Relaxed point defects in CuIn2AsTe2 (Cc)

Each is one defect in a periodic cell, named by the atoms that it adds and removes. Nearby atoms may have rearranged, and its site needn't be the most stable one. Unless it was free, the lattice is the bulk crystal's, which may come from another functional.

In in place of one As atom (As7Cu8In17Te16, charge -2), loosely relaxed in r2SCAN+rVV10:
48
Lattice="-6.2821 6.5481 7.1092 -6.2821 -6.5481 7.1092 8.8225 6.5481 7.128" pbc="T T T"
Cu -1.044 -1.044 3.592
Te -2.369 0.944 4.534
Te 1.448 3.369 4.47
In -6.12 -0.896 7.036
In 5.057 5.619 6.996
Cu -2.416 1.073 7.093
In -2.435 5.83 7.079
In -6.269 3.145 7.277
In 1.193 3.18 7.277
As -0.198 1.079 7.896
Te 3.949 3.147 8.012
Te -3.543 3.193 7.973
Te -3.545 -0.957 8.113
Te 7.605 5.531 8.142
Te 0.205 5.595 8.217
In -0.012 0.896 10.49
In -3.588 7.442 10.479
In -7.472 0.881 10.585
In 3.847 7.439 10.568
Cu -3.631 -1.072 10.678
In -7.554 -3.162 10.77
In -3.874 3.407 10.801
Cu 0.203 5.476 10.789
In -0.011 9.909 10.84
In 3.823 3.38 10.866
As -8.874 -1.095 11.54
As -1.402 -1.087 11.5
Te -8.537 3.392 11.507
Te -1.097 3.373 11.538
Te 2.594 0.933 11.573
As -5.123 5.543 11.563
As 2.438 5.464 11.56
Te 2.755 9.943 11.559
Te -4.859 0.934 11.707
Te -1.032 7.484 11.79
Cu 2.14 1.031 14.033
In -4.982 5.659 14.149
Cu -4.845 1.03 14.279
Cu -1.019 7.622 14.342
In -8.803 2.995 14.434
In -1.377 3.222 14.381
In -10.672 1.066 14.962
Te 1.353 3.219 15.036
As -2.624 1.054 15.071
Te -5.993 3.182 15.131
As 1.21 7.587 15.106
Te -2.381 5.667 15.278
Cu -2.265 5.498 17.85

In in place of one As atom (As7Cu8In17Te16, charge -1, atomic moments summing to 0.6 μB), loosely relaxed in r2SCAN+rVV10:
48
Lattice="-6.2821 6.5481 7.1092 -6.2821 -6.5481 7.1092 8.8225 6.5481 7.128" pbc="T T T"
Cu -1.039 -1.025 3.564
In -1.245 3.363 3.665
Te 1.451 3.411 4.515
Te -2.344 0.94 4.554
In -6.148 -0.866 7.013
In 5.055 5.622 7.005
In -2.503 5.699 6.982
Cu -2.349 1.074 7.116
In -6.284 3.137 7.253
In 1.178 3.203 7.322
As -0.149 1.068 7.958
Te -3.56 3.147 7.981
Te 3.952 3.158 7.998
Te -3.577 -0.897 8.129
Te 7.662 5.563 8.123
Te 0.131 5.629 8.177
In -7.465 0.883 10.568
In 0.042 0.898 10.56
In -3.751 7.442 10.641
In 3.864 7.449 10.584
Cu -3.614 -1.049 10.695
Cu 0.189 5.524 10.743
In -3.832 3.397 10.81
In 3.812 3.414 10.837
In -0.045 9.893 10.828
As -8.876 -1.117 11.467
As -1.386 -1.079 11.51
Te -8.546 3.409 11.463
Te -1.056 3.392 11.535
As 2.413 5.489 11.536
Te 2.729 9.938 11.536
Te 2.696 0.932 11.595
As -5.164 5.464 11.622
Te -4.86 0.944 11.712
Te -1.109 7.48 11.755
Cu 2.257 1.036 14.052
In -4.992 5.612 14.203
Cu -4.851 1.041 14.286
In -8.9 3.125 14.335
Cu -1.057 7.609 14.304
In -1.328 3.181 14.373
Te 1.433 3.206 15.044
In -10.513 1.039 15.061
As -2.628 1.054 15.084
Te -6.097 3.147 15.118
As 1.167 7.598 15.085
Te -2.36 5.619 15.248
Cu -2.271 5.471 17.804

In in place of one Cu atom (As8Cu7In17Te16, charge +2), loosely relaxed in r2SCAN+rVV10:
48
Lattice="-6.2821 6.5481 7.1092 -6.2821 -6.5481 7.1092 8.8225 6.5481 7.128" pbc="T T T"
Cu -1.123 -1.062 3.648
In -1.324 3.368 3.803
Te 1.434 3.399 4.438
Te -2.397 0.922 4.587
In -2.393 5.564 6.973
In 4.979 5.647 6.97
Cu -2.357 1.061 7.142
In -6.066 -5.514 7.169
In -2.515 -3.279 7.23
In -6.294 3.077 7.206
In 1.208 3.16 7.284
As -0.145 1.057 7.945
Te 3.965 3.149 7.971
Te -3.579 3.163 7.985
Te -3.632 -0.91 8.148
Te 0.164 5.607 8.141
Te 7.587 5.448 8.202
In -0.062 0.907 10.543
In -7.442 0.87 10.564
In 3.842 7.46 10.573
Cu -3.64 -1.053 10.7
Cu 0.136 5.503 10.691
In -3.722 7.448 10.722
In -3.828 3.39 10.822
In 3.769 3.484 10.788
In -0.053 9.921 10.804
As -1.423 -1.09 11.492
As -8.955 -1.049 11.498
Te 2.662 0.957 11.515
Te -8.611 3.349 11.521
Te -1.073 3.399 11.521
As -5.191 5.471 11.535
As 2.351 5.518 11.499
Te 2.699 9.936 11.524
Te -4.868 0.941 11.695
Te -1.091 7.488 11.714
In -4.973 5.639 14.143
In 2.642 5.734 14.08
Cu -4.886 1.045 14.245
In -1.392 3.147 14.329
Cu -1.086 7.593 14.261
As -2.687 1.052 15.085
Te -6.081 3.158 15.086
Te 1.369 3.326 15.15
As 1.116 7.595 15.093
As -9.929 1.062 15.183
Te -2.361 5.609 15.235
Cu -2.33 5.452 17.791

Te in place of one As atom (As15Cu16In32Te33, charge +1), relaxed in r2SCAN+rVV10:
96
Lattice="5.0119 0 -14.2278 -15.1045 0 -0.0188 -7.5523 13.0962 -0.0094" pbc="T T T"
Cu -2.384 1.039 -14.212
In -6.244 3.378 -14.201
Cu -13.726 7.592 -14.215
Cu -6.168 7.618 -14.216
In 1.16 3.165 -14.11
In -10.127 9.691 -14.114
In -2.627 9.71 -14.126
Te -7.658 1.071 -13.384
As -0.172 1.061 -13.391
Te -11.193 3.193 -13.391
Te -3.571 3.178 -13.364
As -11.507 7.613 -13.41
As -3.951 7.6 -13.405
Te -14.976 9.694 -13.379
Te -7.385 9.734 -13.379
Te 0.125 5.6 -13.191
Te -7.466 5.652 -13.189
Te -11.175 12.139 -13.194
Te -3.682 12.134 -13.197
In 0.039 0.9 -10.784
In -11.288 7.444 -10.804
In -3.735 7.455 -10.796
In -11.434 3.392 -10.557
Cu -7.423 5.518 -10.631
Cu 0.122 5.499 -10.632
Cu -11.2 12.035 -10.634
Cu -3.664 12.05 -10.635
In -7.511 0.906 -10.528
In -3.85 3.418 -10.525
In -15.172 9.928 -10.536
In -7.635 9.943 -10.546
As -12.762 5.503 -9.852
Te -8.67 3.409 -9.81
Te -1.097 3.374 -9.814
As -5.203 5.511 -9.835
Te -12.427 9.917 -9.824
Te -4.879 9.924 -9.826
As -16.561 12.007 -9.823
As -8.977 12.047 -9.841
Te -8.7 7.509 -9.651
Te -4.865 0.954 -9.62
Te 2.632 0.953 -9.638
Te -1.145 7.494 -9.646
In -12.546 5.652 -7.243
In -4.989 5.653 -7.224
In -16.327 12.181 -7.206
In -8.77 12.199 -7.231
Cu -12.458 1.047 -7.101
Cu -4.903 1.047 -7.058
Cu -16.231 7.58 -7.106
Cu -8.683 7.604 -7.091
In -8.887 3.17 -6.965
In -1.335 3.16 -6.976
In -12.664 9.706 -6.985
In -5.12 9.702 -6.992
As -10.24 1.057 -6.295
As -2.678 1.055 -6.273
Te -13.682 3.172 -6.28
Te -6.131 3.174 -6.26
As -14.014 7.601 -6.3
As -6.464 7.6 -6.289
Te -17.466 9.698 -6.292
Te -9.909 9.724 -6.268
Te -9.95 5.611 -6.105
Te -2.396 5.596 -6.081
Te -13.725 12.144 -6.09
Te -6.168 12.145 -6.103
In -9.99 0.888 -3.693
In -2.481 0.898 -3.67
In -6.246 7.446 -3.683
In -13.791 7.451 -3.694
Cu -9.929 5.52 -3.551
In -13.945 3.402 -3.456
Cu -2.39 5.503 -3.52
In -17.686 9.908 -3.471
Cu -13.713 12.044 -3.528
Cu -6.166 12.044 -3.547
In -6.365 3.4 -3.427
In -10.145 9.943 -3.438
Te -11.165 3.383 -2.781
As -19.04 12.03 -2.797
Te -3.609 3.376 -2.709
As -15.271 5.509 -2.748
As -7.716 5.501 -2.729
Te -14.941 9.923 -2.719
Te -7.389 9.925 -2.72
As -11.491 12.043 -2.732
Te 0.125 0.951 -2.555
Te -7.416 0.953 -2.537
Te -11.202 7.504 -2.543
Te -3.658 7.496 -2.525
In -18.686 11.999 -0.222
In -15.067 5.661 -0.146
In -7.463 5.678 -0.128
In -11.28 12.209 -0.13
Cu -15.083 1.046 -0.033

As in place of one Te atom (As17Cu16In32Te31, charge -1), relaxed in r2SCAN+rVV10:
96
Lattice="5.0119 0 -14.2278 -15.1045 0 -0.0188 -7.5523 13.0962 -0.0094" pbc="T T T"
Cu -2.401 1.048 -14.196
Cu -9.946 1.057 -14.191
Cu -13.727 7.594 -14.204
Cu -6.177 7.586 -14.194
In -6.405 3.146 -14.096
In 1.194 3.153 -14.079
In -10.162 9.699 -14.105
In -2.607 9.709 -14.096
As -0.176 1.054 -13.393
Te -11.169 3.177 -13.353
Te -3.637 3.175 -13.372
As -11.503 7.593 -13.398
As -3.95 7.598 -13.396
Te -14.954 9.727 -13.391
Te -7.404 9.72 -13.377
As -7.737 1.054 -13.347
Te -7.443 5.59 -13.183
Te 0.112 5.591 -13.194
Te -11.217 12.142 -13.209
Te -3.665 12.147 -13.192
In 0.07 0.905 -10.779
In -11.298 7.418 -10.78
In -3.739 7.43 -10.78
In -7.644 1.112 -10.696
Cu -7.491 5.369 -10.601
Cu 0.155 5.493 -10.625
In -15.191 9.978 -10.553
Cu -11.209 12.054 -10.638
Cu -3.651 12.058 -10.622
In -11.16 3.398 -10.466
In -3.874 3.377 -10.525
In -7.647 9.924 -10.533
As -12.717 5.424 -9.861
As -5.236 5.486 -9.852
As -16.525 12.085 -9.862
As -8.976 12.053 -9.851
As -8.613 3.415 -9.845
Te -1.107 3.378 -9.818
Te -12.428 9.916 -9.834
Te -4.882 9.918 -9.826
Te -4.964 0.946 -9.663
Te 2.658 0.988 -9.651
Te -8.686 7.467 -9.661
Te -1.125 7.51 -9.654
In -8.883 3.164 -7.252
In -12.515 5.654 -7.257
In -16.345 12.213 -7.254
In -4.998 5.632 -7.24
In -8.764 12.198 -7.239
Cu -12.44 1.045 -7.106
Cu -4.908 1.051 -7.097
Cu -16.231 7.591 -7.107
Cu -8.686 7.577 -7.097
In -1.331 3.155 -6.98
In -12.669 9.708 -6.996
In -5.113 9.705 -6.989
As -10.211 1.103 -6.315
As -2.687 1.05 -6.284
Te -13.68 3.171 -6.274
Te -6.16 3.169 -6.284
As -14.007 7.592 -6.302
As -6.461 7.597 -6.294
Te -17.461 9.72 -6.275
Te -9.908 9.714 -6.272
Te -9.927 5.553 -6.112
Te -2.399 5.595 -6.086
Te -13.734 12.147 -6.107
Te -6.168 12.147 -6.09
In -10.012 0.915 -3.714
In -2.463 0.899 -3.675
In -13.794 7.44 -3.691
In -6.244 7.442 -3.684
In -6.374 3.39 -3.46
Cu -9.934 5.495 -3.543
Cu -2.387 5.498 -3.516
Cu -13.713 12.05 -3.54
Cu -6.155 12.053 -3.524
In -13.92 3.388 -3.441
In -10.144 9.934 -3.437
In -17.701 9.951 -3.44
Te -11.165 3.376 -2.707
Te -3.618 3.37 -2.7
As -15.265 5.495 -2.732
As -7.713 5.494 -2.729
Te -14.939 9.92 -2.718
Te -7.386 9.922 -2.709
As -11.489 12.043 -2.733
As -19.034 12.067 -2.737
Te -7.427 0.956 -2.533
Te 0.123 0.951 -2.514
Te -11.201 7.494 -2.536
Te -3.651 7.505 -2.525
In -15.044 5.636 -0.119
In -7.494 5.643 -0.117
In -18.836 12.223 -0.114
In -11.269 12.198 -0.121
